Relaxed surfaces of CuGa2AsSe2 (I-4m2)

Miller indices refer to the conventional cell with roughly a = 4.0 Å, c = 17.0 Å. A slab's termination, or an adsorbate's site, needn't be the most stable one. Unless it was free, the lattice is the bulk crystal's, which may come from another functional.

A (100) slab (6 As, 6 Cu, 12 Ga and 12 Se atoms), relaxed in r2SCAN+rVV10:
36
Lattice="3.9185 0 0 0 16.7944 0 0 0 23.9363" pbc="T T F"
As 1.959 4.364 6.687
Se 1.959 9.661 6.743
Se 1.959 15.246 6.904
Ga 0 5.465 7.519
Cu 0 16.315 7.577
Ga 0 10.702 7.662
Ga 1.959 2.979 8.728
Se 0 1.499 8.831
Ga 1.959 14.005 8.866
Cu 1.959 8.687 8.962
Se 0 7.251 9.136
As 0 12.558 9.141
Cu 0 0.075 10.772
As 1.959 4.308 10.825
Se 1.959 15.472 10.856
Ga 0 5.726 11.076
Se 1.959 9.782 11.113
Ga 0 11.255 11.193
Ga 1.959 2.857 12.744
Se 0 1.385 12.824
Ga 1.959 14.123 12.861
Se 0 7.075 13.08
As 0 12.705 13.111
Cu 1.959 8.472 13.164
As 1.959 4.161 14.796
Se 1.959 15.648 14.8
Cu 0 0.29 14.974
Ga 0 5.607 15.07
Se 1.959 9.896 15.105
Ga 0 11.376 15.208
Ga 1.959 2.305 16.274
Cu 1.959 7.917 16.359
Ga 1.959 13.862 16.417
Se 0 6.849 17.033
Se 0 1.264 17.193
As 0 12.762 17.249

A (100) slab (9 As, 9 Cu, 18 Ga and 18 Se atoms), relaxed in r2SCAN+rVV10 with the first 18 atoms held:
54
Lattice="3.9185 0 0 0 16.7944 0 0 0 29.8141" pbc="T T F"
Se 0 1.366 12.948
Ga 1.959 2.793 12.948
Se 0 7.032 12.948
Cu 1.959 8.397 12.948
As 0 12.596 12.948
Ga 1.959 14.001 12.948
Cu 0 0 14.907
As 1.959 4.199 14.907
Ga 0 5.604 14.907
Se 1.959 9.763 14.907
Ga 0 11.19 14.907
Se 1.959 15.429 14.907
Se 0 1.366 16.866
Ga 1.959 2.793 16.866
Se 0 7.032 16.866
Cu 1.959 8.397 16.866
As 0 12.596 16.866
Ga 1.959 14.001 16.866
As 1.959 4.143 6.724
Se 1.959 9.611 6.688
Se 1.959 15.22 6.894
Ga 0 5.273 7.505
Ga 0 10.726 7.514
Cu 0 16.291 7.553
Ga 1.959 2.839 8.821
Se 0 1.373 8.935
Cu 1.959 8.52 8.852
Ga 1.959 14.03 8.895
As 0 12.556 9.033
Se 0 7.104 9.065
Cu 0 0.028 10.931
As 1.959 4.158 10.917
Se 1.959 9.711 10.946
Ga 0 5.577 11.013
Ga 0 11.174 11.011
Se 1.959 15.415 10.958
Ga 0 5.577 18.801
Ga 0 11.174 18.803
Cu 0 0.028 18.883
As 1.959 4.158 18.897
Se 1.959 9.711 18.868
Se 1.959 15.415 18.856
Se 0 7.104 20.749
As 0 12.556 20.781
Se 0 1.373 20.879
Ga 1.959 14.03 20.919
Ga 1.959 2.839 20.993
Cu 1.959 8.52 20.962
Ga 0 5.273 22.309
Ga 0 10.726 22.3
Cu 0 16.291 22.261
Se 1.959 15.22 22.92
As 1.959 4.143 23.09
Se 1.959 9.611 23.126
